Relaxed point defects in LaCa2Sn2Al3O12 (I41/acd)

Each is one defect in a periodic cell, named by the atoms that it adds and removes. Nearby atoms may have rearranged, and its site needn't be the most stable one. Unless it was free, the lattice is the bulk crystal's, which may come from another functional.

One O vacancy (Al12Ca8La4O47Sn8), relaxed in r2SCAN+rVV10:
79
Lattice="6.2316 6.2316 -6.3015 6.2316 6.2316 6.3015 6.2316 -6.2316 6.3015" pbc="T T T"
O 7.434 3.787 -3.611
Sn 9.345 3.129 -3.141
Ca 7.8 6.298 -2.964
O 9.761 5.032 -2.516
O 5.812 5.594 -1.893
La 6.252 3.114 -1.572
O 8.752 2.689 -1.206
O 3.75 3.528 -1.209
O 9.965 8.923 -1.23
O 8.125 6.657 -0.597
O 11.818 4.313 -0.449
Sn 6.239 0.007 0.004
Al 9.432 1.526 -0.008
Ca 3.133 1.605 -0.029
Ca 9.358 4.689 0.018
Al 9.349 7.795 0.006
O 5.596 1.914 0.444
O 6.874 4.321 0.458
O 11.797 10.491 0.453
O 8.171 0.413 0.586
O 10.565 6.66 0.622
O 9.993 2.703 1.216
Al 6.24 3.111 1.579
La 12.461 3.07 1.563
Al 12.464 9.319 1.58
O 5.832 -0.611 1.936
O 12.879 5.595 1.935
O 12.132 0.62 2
O 9.792 -1.215 2.54
O 3.487 1.191 2.494
O 8.94 5.012 2.503
O 7.442 2.46 2.698
O 5.021 3.726 2.697
O 11.271 8.687 2.724
Al 4.661 0.005 3.137
Sn 9.35 3.106 3.137
Sn 15.573 3.127 3.147
Al 7.797 6.219 3.124
Ca 10.882 6.231 3.123
Sn 9.356 9.348 3.148
Ca 7.828 -0.002 3.153
Al 10.929 -0.002 3.157
Al 14.022 6.228 3.155
O 7.446 -2.463 3.587
O 13.667 2.494 3.621
O 11.248 3.773 3.603
O 9.783 1.211 3.768
O 15.171 5.032 3.788
O 8.93 7.44 3.752
O 6.642 5.553 4.29
O 5.814 0.62 4.358
O 12.847 6.844 4.364
Al 6.253 -3.116 4.726
La 6.216 3.104 4.726
Al 12.444 3.127 4.729
O 8.714 3.502 5.075
O 8.136 -0.425 5.666
O 10.488 5.85 5.748
O 6.953 -4.283 5.845
O 16.946 6.651 5.754
O 11.813 1.918 5.859
O 13.071 4.331 5.856
Al 9.348 -1.547 6.305
Sn 6.234 -0.013 6.298
Sn 12.443 0.001 6.334
Ca 9.337 1.527 6.316
Al 9.305 4.662 6.271
Ca 15.665 4.718 6.322
Sn 6.502 6.134 6.348
O 6.892 1.89 6.756
O 10.547 -0.415 6.946
O 8.726 -2.696 7.52
O 14.963 2.724 7.512
O 9.931 3.561 7.517
La 12.471 3.129 7.875
O 12.871 0.651 8.237
O 8.918 1.227 8.849
Ca 10.899 0.029 9.53
O 11.267 2.497 9.894
